Relaxed structures from a DFT study of the Σ19 (532)[-111] symmetric tilt grain boundary in diamond-cubic Ge

They can include metastable forms and reference structures, such as a clean host or a free molecule. Learned potentials proposed many of the starting structures, and made any amorphous part.

One form of the boundary (Ge132), relaxed in r2SCAN:
132
Lattice="9.8323 0 0 -3.2774 10.1017 0 0 0 30.7445" pbc="T T T"
Ge 6.144 7.53 0.015
Ge 3.691 3.524 0.483
Ge 6.148 3.579 0.487
Ge 0.405 9.681 0.93
Ge 2.854 9.727 0.96
Ge 2.875 5.712 1.25
Ge 0.414 5.724 1.359
Ge 0.414 1.808 1.806
Ge 2.873 1.677 1.89
Ge -0.404 7.819 2.315
Ge 6.974 7.804 2.292
Ge -0.425 3.917 2.793
Ge 6.951 3.831 2.862
Ge 6.114 9.989 3.035
Ge 3.686 9.969 3.302
Ge 3.705 5.995 3.506
Ge 6.187 6.002 3.754
Ge 3.689 1.889 4.211
Ge 6.144 1.959 4.369
Ge 2.865 8.027 4.617
Ge 0.419 8.1 4.621
Ge 2.872 4.1 4.78
Ge 0.439 4.221 5.088
Ge 0.28 0.188 5.295
Ge 2.741 0.047 5.564
Ge 7.186 6.419 6.025
Ge -0.217 6.341 6.224
Ge -0.453 2.329 6.343
Ge 6.963 2.322 6.785
Ge 3.9 4.795 6.804
Ge 3.832 7.388 6.817
Ge 6.086 8.49 6.776
Ge 6.252 4.618 7.358
Ge -0.303 9.669 8.007
Ge 0.554 2.337 8.549
Ge 2.808 3.439 8.59
Ge 0.408 7.373 8.581
Ge -2.655 9.846 8.562
Ge 2.824 7.38 9.022
Ge 6.338 1.29 9.141
Ge 3.909 1.368 9.34
Ge 6.018 5.097 9.801
Ge 3.558 5.238 10.07
Ge 3.716 9.272 10.278
Ge 6.15 9.151 10.585
Ge -0.413 2.976 10.749
Ge 6.974 3.049 10.744
Ge -0.411 7.01 10.996
Ge 6.966 6.94 11.154
Ge 2.91 0.952 11.611
Ge 0.428 0.944 11.859
Ge 0.409 4.918 12.063
Ge 2.837 4.939 12.33
Ge 0.396 8.882 12.503
Ge 2.853 8.968 12.572
Ge 3.697 2.753 13.073
Ge 6.151 2.769 13.051
Ge 6.15 6.728 13.475
Ge 3.691 6.859 13.559
Ge 6.969 0.674 14.007
Ge 9.429 0.661 14.115
Ge 6.959 4.63 14.436
Ge -0.423 4.676 14.405
Ge -0.407 8.63 14.878
Ge 6.969 8.575 14.883
Ge 2.866 2.479 15.35
Ge 0.411 2.572 15.387
Ge 0.407 6.523 15.86
Ge 2.863 6.578 15.855
Ge 3.701 0.375 16.332
Ge 6.15 0.421 16.302
Ge 3.68 4.39 16.623
Ge 6.141 4.377 16.731
Ge 6.141 8.293 17.178
Ge 3.682 8.424 17.262
Ge -0.419 2.297 17.664
Ge 6.959 2.282 17.687
Ge 6.98 6.185 18.166
Ge -0.396 6.27 18.235
Ge 0.441 0.112 18.407
Ge 2.869 0.133 18.674
Ge 2.849 4.106 18.879
Ge 0.367 4.099 19.126
Ge 2.866 8.213 19.584
Ge 0.411 8.142 19.742
Ge 6.136 2.002 19.993
Ge 3.69 2.075 19.989
Ge 3.683 6.002 20.153
Ge 6.116 5.88 20.46
Ge 6.275 9.914 20.667
Ge 3.814 10.055 20.936
Ge -0.632 3.683 21.398
Ge 6.771 3.76 21.597
Ge 7.008 7.773 21.716
Ge 0.469 1.612 22.148
Ge 2.723 2.714 22.189
Ge 2.655 5.306 22.176
Ge -0.408 7.78 22.157
Ge 0.303 5.484 22.731
Ge 6.858 0.433 23.379
Ge 9.21 0.255 23.934
Ge 6 7.764 23.921
Ge 6.147 2.729 23.953
Ge 3.747 6.663 23.962
Ge 3.731 2.722 24.394
Ge 0.217 8.811 24.513
Ge 2.646 8.734 24.712
Ge 0.536 5.004 25.174
Ge 2.997 4.863 25.442
Ge 2.838 0.83 25.65
Ge 0.405 0.951 25.957
Ge -0.419 7.053 26.117
Ge 6.968 7.126 26.121
Ge 6.965 3.092 26.368
Ge -0.412 3.162 26.526
Ge 3.645 9.15 26.984
Ge 6.127 9.157 27.231
Ge 6.146 5.184 27.436
Ge 3.718 5.163 27.703
Ge 3.702 1.134 27.944
Ge 6.159 1.219 27.875
Ge 0.404 7.333 28.423
Ge 2.858 7.348 28.446
Ge 0.404 3.373 28.848
Ge 2.864 3.242 28.932
Ge -0.414 9.428 29.379
Ge -2.875 9.441 29.487
Ge 6.978 5.426 29.778
Ge -0.405 5.472 29.808
Ge -0.414 1.527 30.255
Ge 6.962 1.472 30.25
Ge 3.689 7.623 30.723

One form of the boundary (Ge128), relaxed in r2SCAN:
128
Lattice="9.8323 0 0 -3.2774 10.1017 0 0 0 29.7701" pbc="T T T"
Ge 3.754 3.664 0.527
Ge 6.207 3.713 0.515
Ge 2.962 9.891 0.947
Ge 0.495 9.843 0.955
Ge 2.946 5.911 1.116
Ge 0.501 5.932 1.374
Ge 2.933 1.807 1.926
Ge 0.477 1.878 1.885
Ge 7.063 8.062 2.289
Ge -0.315 8.047 2.4
Ge -0.374 4.046 2.682
Ge 7.009 3.984 2.837
Ge 7.091 0.02 3.298
Ge 9.55 0.046 3.35
Ge 3.761 6.2 3.351
Ge 6.225 6.198 3.648
Ge 3.743 2.034 4.24
Ge 6.21 2.097 4.28
Ge 2.905 4.282 4.569
Ge 2.945 8.183 4.551
Ge 0.523 8.388 4.747
Ge 0.479 4.339 4.921
Ge 0.474 0.316 5.74
Ge 2.962 0.352 5.942
Ge 7.182 6.543 5.941
Ge -0.242 6.457 5.999
Ge -0.322 2.56 6.416
Ge 7.08 2.368 6.594
Ge 3.998 4.921 6.55
Ge 3.896 7.438 6.678
Ge 6.312 4.626 7.125
Ge 6.126 8.492 7.082
Ge 2.932 3.531 8.267
Ge 3.702 1.199 8.399
Ge 0.532 3.721 8.383
Ge 0.396 6.249 8.392
Ge 6.177 1.176 8.664
Ge 2.669 7.17 8.738
Ge 6.099 4.995 9.541
Ge 6.008 8.903 9.61
Ge 3.699 5.19 9.817
Ge 3.545 9.149 9.835
Ge 6.909 2.86 10.338
Ge -0.464 2.902 10.424
Ge -0.487 6.806 10.679
Ge 2.839 0.721 10.839
Ge 6.911 6.915 10.761
Ge 0.367 0.68 11.008
Ge 0.299 4.756 11.831
Ge 2.747 4.775 11.952
Ge 0.356 8.748 11.98
Ge 2.798 8.827 12.149
Ge 3.594 2.52 12.446
Ge 6.052 2.591 12.592
Ge 6.076 6.622 13.079
Ge 3.621 6.715 13.141
Ge 9.366 0.456 13.39
Ge 6.903 0.524 13.552
Ge 6.872 4.458 13.972
Ge -0.513 4.488 14.094
Ge -0.479 8.483 14.361
Ge 6.897 8.49 14.443
Ge 2.773 2.255 14.747
Ge 0.319 2.296 14.845
Ge 0.347 6.389 15.4
Ge 2.801 6.438 15.412
Ge 3.593 0.211 15.832
Ge 6.06 0.259 15.84
Ge 3.608 4.191 16.001
Ge 6.054 4.17 16.259
Ge 6.078 8.223 16.77
Ge 3.622 8.294 16.811
Ge -0.508 2.04 17.174
Ge 6.87 2.055 17.285
Ge 6.929 6.055 17.567
Ge -0.454 6.117 17.722
Ge 2.793 3.901 18.236
Ge -2.995 10.056 18.235
Ge -0.536 10.082 18.183
Ge 0.33 3.903 18.533
Ge 2.812 8.068 19.125
Ge 0.345 8.005 19.165
Ge 3.61 1.918 19.436
Ge 3.65 5.82 19.454
Ge 6.032 1.714 19.632
Ge 6.076 5.763 19.806
Ge 6.081 9.786 20.625
Ge -0.627 3.559 20.826
Ge 3.593 9.75 20.827
Ge 6.797 3.645 20.884
Ge 6.877 7.542 21.301
Ge 2.557 5.181 21.436
Ge -0.525 7.734 21.479
Ge 2.659 2.663 21.563
Ge 0.429 1.609 21.967
Ge 0.243 5.476 22.01
Ge 3.623 6.57 23.152
Ge 6.158 3.852 23.277
Ge 6.023 6.381 23.268
Ge 2.852 8.903 23.284
Ge 0.378 8.926 23.549
Ge 3.886 2.932 23.623
Ge 0.456 5.106 24.426
Ge 0.547 1.199 24.495
Ge 3.01 0.953 24.721
Ge 2.856 4.912 24.702
Ge -0.354 7.242 25.223
Ge 7.019 7.2 25.309
Ge -0.356 3.187 25.646
Ge 7.041 3.296 25.564
Ge 3.715 9.381 25.724
Ge 6.188 9.422 25.893
Ge 6.256 5.346 26.716
Ge 3.808 5.327 26.837
Ge 6.199 1.353 26.865
Ge 3.757 1.275 27.034
Ge 2.961 7.582 27.331
Ge 0.503 7.51 27.477
Ge 2.934 3.386 28.026
Ge 0.479 3.48 27.964
Ge -2.811 9.646 28.275
Ge -0.348 9.578 28.437
Ge -0.318 5.644 28.857
Ge 7.068 5.614 28.979
Ge 7.034 1.619 29.246
Ge -0.342 1.612 29.329
Ge 3.782 7.847 29.632
Ge 6.236 7.806 29.73

One form of the boundary (Ge128), relaxed in r2SCAN:
128
Lattice="9.8323 0 0 -3.2774 10.1017 0 0 0 29.9307" pbc="T T T"
Ge 0.418 6.139 0.014
Ge 0.411 2.117 0.573
Ge 2.87 2.05 0.661
Ge 6.969 8.241 0.902
Ge -0.407 8.254 1.018
Ge -0.433 4.282 1.404
Ge 6.95 4.245 1.453
Ge 6.983 0.286 1.846
Ge 9.432 0.221 1.922
Ge 3.681 6.443 2.06
Ge 6.155 6.421 2.333
Ge 6.158 2.361 2.868
Ge 3.688 2.31 2.981
Ge 2.87 8.491 3.112
Ge 2.843 4.571 3.387
Ge 0.43 8.556 3.367
Ge 0.403 4.543 3.685
Ge 0.369 0.467 4.274
Ge 2.832 0.513 4.535
Ge -0.315 6.671 4.747
Ge 7.093 6.725 4.66
Ge -0.366 2.653 5.09
Ge 6.919 2.622 5.208
Ge 3.823 8.044 5.285
Ge 3.79 5.532 5.354
Ge 6.089 4.856 5.838
Ge 6.135 8.723 5.754
Ge 3.144 1.303 7.056
Ge 5.703 1.321 7.056
Ge 1.119 2.938 7.056
Ge 2.168 5.142 7.056
Ge 0.633 7.049 7.056
Ge 2.385 8.863 7.056
Ge 6.089 4.856 8.274
Ge 6.135 8.723 8.358
Ge 3.79 5.532 8.758
Ge 3.823 8.044 8.826
Ge 6.919 2.622 8.903
Ge -0.366 2.653 9.021
Ge -0.315 6.671 9.364
Ge 7.093 6.725 9.452
Ge 2.832 0.513 9.577
Ge 0.369 0.467 9.837
Ge 0.403 4.543 10.427
Ge 2.843 4.571 10.724
Ge 0.43 8.556 10.744
Ge 2.87 8.491 11
Ge 3.688 2.31 11.131
Ge 6.158 2.361 11.243
Ge 6.155 6.421 11.779
Ge 3.681 6.443 12.051
Ge 9.432 0.221 12.19
Ge 6.983 0.286 12.265
Ge 6.95 4.245 12.659
Ge -0.433 4.282 12.708
Ge -0.407 8.254 13.093
Ge 6.969 8.241 13.209
Ge 2.87 2.05 13.45
Ge 0.411 2.117 13.538
Ge 0.418 6.139 14.097
Ge 2.868 6.168 14.282
Ge 0.409 10.084 14.505
Ge 6.146 0.017 14.572
Ge 3.687 3.934 14.795
Ge 6.137 3.962 14.98
Ge 6.144 7.985 15.538
Ge 3.685 8.052 15.627
Ge -0.414 1.861 15.868
Ge 6.962 1.848 15.984
Ge 6.988 5.82 16.369
Ge -0.395 5.856 16.418
Ge -0.428 9.816 16.812
Ge -2.878 9.881 16.887
Ge 2.874 3.659 17.026
Ge 0.4 3.681 17.298
Ge 0.397 7.741 17.834
Ge 2.866 7.791 17.946
Ge 3.684 1.611 18.077
Ge 6.125 1.546 18.333
Ge 3.712 5.531 18.353
Ge 6.152 5.559 18.65
Ge 6.186 9.635 19.24
Ge 3.723 9.589 19.5
Ge -0.538 3.377 19.625
Ge 6.869 3.431 19.712
Ge 6.921 7.449 20.056
Ge -0.364 7.48 20.174
Ge 2.731 2.057 20.25
Ge 2.765 4.569 20.319
Ge 0.42 1.379 20.719
Ge 0.465 5.246 20.803
Ge 4.169 1.238 22.021
Ge 5.922 3.053 22.021
Ge 4.387 4.959 22.021
Ge 5.436 7.164 22.021
Ge 0.852 8.781 22.021
Ge 3.411 8.798 22.021
Ge 0.465 5.246 23.239
Ge 0.42 1.379 23.323
Ge 2.765 4.569 23.723
Ge 2.731 2.057 23.792
Ge -0.364 7.48 23.868
Ge 6.921 7.449 23.986
Ge 6.869 3.431 24.33
Ge -0.538 3.377 24.417
Ge 3.723 9.589 24.542
Ge 6.186 9.635 24.803
Ge 6.152 5.559 25.392
Ge 6.125 1.546 25.71
Ge 3.712 5.531 25.689
Ge 3.684 1.611 25.965
Ge 2.866 7.791 26.096
Ge 0.397 7.741 26.208
Ge 0.4 3.681 26.744
Ge 2.874 3.659 27.016
Ge -0.428 9.816 27.231
Ge -2.878 9.881 27.155
Ge -0.395 5.856 27.624
Ge 6.988 5.82 27.673
Ge 6.962 1.848 28.058
Ge -0.414 1.861 28.175
Ge 3.685 8.052 28.416
Ge 6.144 7.985 28.504
Ge 6.137 3.962 29.063
Ge 3.687 3.934 29.247
Ge 6.146 0.017 29.47
Ge 0.409 10.084 29.538
Ge 2.868 6.168 29.76

One form of the boundary (Ge134), relaxed in r2SCAN:
134
Lattice="9.8323 0 0 -3.2774 10.1017 0 0 0 31.1144" pbc="T T T"
Ge 3.639 3.267 0.465
Ge 6.097 3.292 0.492
Ge 0.355 9.44 0.877
Ge 2.808 9.452 1
Ge 2.781 5.447 1.213
Ge 0.333 5.44 1.332
Ge 0.387 1.511 1.713
Ge 2.85 1.429 1.898
Ge 6.915 7.571 2.229
Ge -0.455 7.582 2.259
Ge -0.462 3.56 2.742
Ge 6.908 3.556 2.839
Ge 6.078 9.756 3.019
Ge 3.653 9.739 3.331
Ge 3.571 5.735 3.47
Ge 6.021 5.732 3.575
Ge 3.703 1.682 4.242
Ge 6.167 1.745 4.442
Ge 2.834 7.797 4.609
Ge 0.395 7.868 4.557
Ge 2.821 3.873 4.86
Ge 0.373 3.745 5.048
Ge -2.98 10.037 5.288
Ge -0.516 9.922 5.583
Ge 7.065 6.138 5.73
Ge -0.373 5.943 5.825
Ge 6.097 8.17 6.691
Ge -0.325 1.956 6.811
Ge 3.864 4.744 6.847
Ge 3.778 7.286 6.846
Ge 7.018 2.183 6.933
Ge 6.249 4.517 7.321
Ge -0.394 9.761 8.093
Ge -0.666 5.745 8.223
Ge -2.82 9.747 8.353
Ge 0.447 3.601 8.675
Ge 2.871 3.727 8.796
Ge 2.933 7.56 9.138
Ge 0.499 7.657 9.143
Ge 6.247 1.461 9.307
Ge 3.783 1.524 9.43
Ge 6.266 5.329 9.755
Ge 3.77 5.492 10.199
Ge 3.731 9.482 10.399
Ge 6.17 9.454 10.576
Ge -0.359 3.253 10.95
Ge 7.022 3.266 10.852
Ge 7.039 7.235 11.234
Ge -0.337 7.382 11.424
Ge 2.966 1.192 11.77
Ge 0.506 1.188 11.905
Ge 0.453 5.198 12.289
Ge 2.911 5.205 12.438
Ge 2.912 9.199 12.72
Ge 0.461 9.213 12.828
Ge 3.743 3.024 13.215
Ge 6.2 3.042 13.179
Ge 6.198 7.002 13.574
Ge 3.74 7.106 13.724
Ge 7.021 0.93 14.123
Ge 9.483 0.923 14.163
Ge -0.347 4.945 14.613
Ge 7.032 4.91 14.571
Ge -2.826 8.864 14.987
Ge -0.367 8.931 15.127
Ge 2.925 2.736 15.511
Ge 0.465 2.796 15.508
Ge 0.458 6.81 16.049
Ge 2.916 6.834 16.022
Ge 6.2 0.662 16.434
Ge 3.747 0.65 16.557
Ge 3.773 4.655 16.77
Ge 6.221 4.661 16.889
Ge 6.168 8.59 17.27
Ge 3.705 8.673 17.455
Ge -0.361 2.531 17.786
Ge 7.01 2.52 17.816
Ge 7.016 6.541 18.299
Ge -0.353 6.546 18.396
Ge 0.476 0.346 18.576
Ge 2.902 0.363 18.888
Ge 2.984 4.366 19.027
Ge 0.534 4.37 19.132
Ge 2.852 8.42 19.799
Ge 0.388 8.357 20
Ge 6.16 2.234 20.114
Ge 3.72 2.305 20.166
Ge 3.734 6.228 20.417
Ge 6.182 6.357 20.605
Ge 9.535 0.064 20.845
Ge 7.071 0.18 21.14
Ge -0.51 3.964 21.288
Ge 6.928 4.159 21.382
Ge 0.458 1.932 22.248
Ge 2.777 2.816 22.403
Ge 2.691 5.358 22.405
Ge 6.88 8.145 22.368
Ge -0.463 7.919 22.491
Ge 0.306 5.585 22.878
Ge 6.949 0.341 23.65
Ge 7.22 4.356 23.78
Ge 9.375 0.354 23.91
Ge 6.108 6.501 24.232
Ge 3.684 6.375 24.354
Ge 6.056 2.445 24.701
Ge 3.622 2.542 24.696
Ge 0.307 8.641 24.864
Ge 2.772 8.578 24.988
Ge 0.289 4.773 25.312
Ge 2.785 4.61 25.756
Ge 2.824 0.62 25.956
Ge 0.385 0.648 26.133
Ge -0.467 6.835 26.409
Ge 6.914 6.849 26.507
Ge -0.484 2.867 26.791
Ge 6.892 2.719 26.981
Ge 3.589 8.91 27.327
Ge 6.048 8.914 27.462
Ge 6.102 4.904 27.846
Ge 3.644 4.897 27.995
Ge 3.643 0.903 28.277
Ge 6.094 0.888 28.386
Ge 0.355 7.059 28.736
Ge 2.812 7.078 28.772
Ge 0.357 3.099 29.131
Ge 2.815 2.996 29.281
Ge -2.928 9.179 29.72
Ge -0.466 9.171 29.68
Ge -0.478 5.192 30.129
Ge 6.902 5.156 30.17
Ge 9.381 1.237 30.544
Ge 6.922 1.17 30.684
Ge 6.09 7.306 31.065
Ge 3.629 7.366 31.068

The cleaved cell (Ge128, net moment 0.5 μB), relaxed in r2SCAN with forces of up to 0.16 eV/Å left:
128
Lattice="9.8323 0 0 -3.2774 10.1017 0 0 0 42.9307" pbc="T T F"
Ge 3.687 5.484 7.006
Ge 6.341 8.821 7.053
Ge 5.95 4.854 7.615
Ge 6.843 2.537 7.665
Ge 4.272 7.804 7.802
Ge -0.174 6.704 7.928
Ge 2.999 0.575 8.254
Ge 7.217 6.832 8.337
Ge -0.65 2.641 8.415
Ge 0.51 0.483 8.714
Ge 2.947 4.567 9.23
Ge 0.457 4.685 9.238
Ge 0.37 8.57 9.514
Ge 2.838 8.519 9.659
Ge 3.652 2.278 9.947
Ge 6.156 2.384 10.083
Ge 6.191 6.374 10.615
Ge 3.696 6.416 10.696
Ge 9.452 0.258 11.024
Ge 6.991 0.252 11.052
Ge 6.981 4.222 11.537
Ge -0.383 4.258 11.528
Ge -0.353 8.243 11.868
Ge 7.012 8.246 12.016
Ge 2.888 2.097 12.266
Ge 0.416 2.107 12.43
Ge 0.432 6.142 12.93
Ge 2.893 6.176 12.975
Ge 0.407 10.094 13.307
Ge 6.156 0.017 13.359
Ge 3.691 3.958 13.623
Ge 6.151 3.958 13.835
Ge 6.162 7.989 14.334
Ge 3.693 8.035 14.394
Ge -0.418 1.87 14.73
Ge 6.951 1.829 14.823
Ge 6.997 5.826 15.209
Ge -0.377 5.857 15.245
Ge -0.426 9.833 15.614
Ge -2.881 9.879 15.718
Ge 2.874 3.693 15.852
Ge 0.392 3.686 16.159
Ge 0.397 7.759 16.652
Ge 2.872 7.796 16.727
Ge 3.67 1.627 16.901
Ge 6.114 1.537 17.161
Ge 3.706 5.544 17.193
Ge 6.148 5.566 17.484
Ge 6.18 9.632 18.065
Ge 3.715 9.58 18.313
Ge -0.552 3.382 18.47
Ge 6.854 3.427 18.541
Ge 6.911 7.451 18.898
Ge -0.366 7.488 18.995
Ge 2.712 2.063 19.076
Ge 2.746 4.577 19.153
Ge 0.404 1.375 19.55
Ge 0.448 5.257 19.636
Ge 4.145 1.24 20.852
Ge 5.905 3.043 20.852
Ge 4.374 4.957 20.855
Ge 5.419 7.164 20.855
Ge 0.843 8.78 20.851
Ge 3.398 8.801 20.854
Ge 0.444 5.257 22.068
Ge 0.4 1.373 22.154
Ge 2.708 2.064 22.625
Ge 2.741 4.578 22.551
Ge -0.374 7.488 22.701
Ge 6.906 7.449 22.813
Ge -0.556 3.38 23.232
Ge 6.85 3.423 23.164
Ge 3.705 9.576 23.394
Ge 6.167 9.63 23.637
Ge 6.138 5.557 24.218
Ge 6.108 1.535 24.546
Ge 3.698 5.544 24.514
Ge 3.667 1.625 24.797
Ge 0.381 7.754 25.044
Ge 2.853 7.791 24.974
Ge 0.385 3.68 25.545
Ge 2.865 3.685 25.842
Ge -2.9 9.872 25.982
Ge -0.453 9.833 26.06
Ge -0.397 5.849 26.434
Ge 6.981 5.811 26.495
Ge 6.946 1.826 26.892
Ge -0.429 1.862 26.97
Ge 3.673 8.033 27.311
Ge 6.137 7.969 27.341
Ge 6.148 3.949 27.885
Ge 3.695 3.97 28.07
Ge 6.116 0.011 28.328
Ge 3.664 0 28.36
Ge 2.862 6.166 28.711
Ge 0.407 6.124 28.751
Ge 0.396 2.11 29.277
Ge 2.86 2.1 29.379
Ge -0.403 8.237 29.734
Ge 6.961 8.239 29.66
Ge -0.4 4.258 30.147
Ge 6.969 4.222 30.202
Ge 9.389 0.236 30.608
Ge 6.956 0.266 30.638
Ge 3.679 6.422 30.984
Ge 6.153 6.379 31.071
Ge 3.701 2.345 31.694
Ge 6.175 2.376 31.659
Ge 0.466 8.488 32.047
Ge 2.937 8.499 32.051
Ge 0.406 4.468 32.448
Ge 2.889 4.572 32.399
Ge 0.249 0.381 32.933
Ge 2.688 0.432 32.976
Ge -0.283 6.604 33.426
Ge 7.113 6.803 33.372
Ge -0.297 2.584 33.903
Ge 6.969 2.503 34.07
Ge 4.1 8.065 34.241
Ge 6.122 4.788 34.277
Ge 3.858 5.605 34.497
Ge 6.414 8.785 34.73
Ge 3.274 1.747 34.91
Ge 2.067 8.955 35.148
Ge 1.722 5.145 35.582
Ge 5.552 1.225 35.784
Ge 0.333 7.197 35.832
Ge 1.238 2.739 35.925

The cleaved cell (Ge128), relaxed in r2SCAN with forces of up to 0.11 eV/Å left:
128
Lattice="9.8323 0 0 -3.2774 10.1017 0 0 0 42.9307" pbc="T T F"
Ge 1.182 5.766 6.665
Ge 5.86 0.74 6.999
Ge 1.436 3.345 7.41
Ge 3.607 1.809 7.822
Ge 3.395 6.105 7.814
Ge 6.289 8.827 7.786
Ge 5.562 4.885 8.082
Ge 3.805 8.689 8.213
Ge 6.774 2.59 8.478
Ge -0.467 2.541 8.727
Ge -0.275 6.449 8.832
Ge 6.992 6.72 8.981
Ge 2.669 0.396 9.534
Ge 0.23 0.35 9.6
Ge 2.981 4.68 10.037
Ge 0.455 4.475 10.093
Ge 0.433 8.378 10.325
Ge 2.897 8.531 10.478
Ge 3.727 2.395 10.774
Ge 6.187 2.376 10.902
Ge 6.216 6.391 11.367
Ge 3.749 6.482 11.514
Ge 9.385 0.191 11.924
Ge 6.946 0.257 11.905
Ge 7 4.239 12.292
Ge -0.367 4.194 12.385
Ge -0.391 8.169 12.682
Ge 6.984 8.2 12.843
Ge 2.872 2.063 13.103
Ge 0.415 2.056 13.246
Ge 0.445 6.09 13.729
Ge 2.902 6.153 13.764
Ge 0.412 10.038 14.077
Ge 2.86 10.088 14.204
Ge 3.725 3.947 14.399
Ge 6.181 3.931 14.606
Ge 6.165 7.936 15.159
Ge 3.704 8.001 15.194
Ge -0.405 1.82 15.548
Ge 6.968 1.811 15.617
Ge -0.362 5.82 16.049
Ge 7.014 5.784 16.003
Ge -0.425 9.792 16.398
Ge -2.87 9.831 16.521
Ge 2.897 3.65 16.632
Ge 0.418 3.651 16.945
Ge 0.413 7.724 17.44
Ge 2.883 7.76 17.524
Ge 3.696 1.585 17.672
Ge 6.135 1.507 17.957
Ge 3.732 5.51 17.967
Ge 6.171 5.524 18.278
Ge 6.198 9.594 18.864
Ge 3.734 9.546 19.104
Ge -0.526 3.347 19.259
Ge 6.88 3.393 19.335
Ge 6.938 7.415 19.685
Ge -0.342 7.457 19.786
Ge 2.741 2.023 19.851
Ge 2.774 4.537 19.927
Ge 0.433 1.34 20.338
Ge 0.478 5.223 20.417
Ge 4.179 1.207 21.628
Ge 5.936 3.016 21.643
Ge 4.402 4.927 21.627
Ge 5.45 7.132 21.642
Ge 0.875 8.748 21.639
Ge 3.428 8.769 21.645
Ge 0.435 1.339 22.94
Ge 0.477 5.222 22.85
Ge 2.775 4.547 23.327
Ge 2.742 2.033 23.399
Ge -0.343 7.451 23.486
Ge 6.939 7.419 23.598
Ge -0.525 3.344 24.015
Ge 6.881 3.398 23.953
Ge 3.74 9.547 24.185
Ge 6.203 9.597 24.429
Ge 6.172 5.536 25.009
Ge 6.139 1.509 25.327
Ge 3.73 5.509 25.291
Ge 3.698 1.59 25.57
Ge 0.415 7.715 25.828
Ge 2.883 7.753 25.755
Ge 0.419 3.639 26.331
Ge 2.897 3.649 26.617
Ge -2.859 9.839 26.78
Ge -0.407 9.797 26.84
Ge -0.361 5.805 27.222
Ge 7.014 5.8 27.289
Ge 6.973 1.807 27.668
Ge -0.404 1.825 27.765
Ge 3.697 7.991 28.092
Ge 6.151 7.955 28.149
Ge 6.164 3.934 28.652
Ge 3.713 3.923 28.843
Ge 0.43 10.057 29.141
Ge 2.9 10.085 29.102
Ge 0.455 6.083 29.535
Ge 2.914 6.12 29.512
Ge 0.422 2.068 30.084
Ge 2.881 2.048 30.151
Ge -0.412 8.183 30.473
Ge 6.968 8.22 30.483
Ge -0.394 4.223 30.923
Ge 6.982 4.247 30.959
Ge 7.026 0.236 31.413
Ge 9.497 0.234 31.536
Ge 3.708 6.383 31.801
Ge 6.196 6.373 31.947
Ge 6.156 2.366 32.298
Ge 3.687 2.273 32.446
Ge 2.846 8.472 32.708
Ge 0.397 8.474 32.751
Ge 2.866 4.488 33.179
Ge 0.369 4.514 33.263
Ge 0.468 0.335 33.979
Ge 3.123 0.438 34.002
Ge -0.728 2.502 34.236
Ge -0.153 6.668 34.346
Ge 7.093 6.806 34.329
Ge 6.638 2.395 34.773
Ge 3.528 8.53 35.034
Ge 5.847 4.817 35.063
Ge 3.503 5.542 35.345
Ge 6.057 8.737 35.641
Ge 5.175 0.434 35.877
Ge 1.691 7.002 36.265
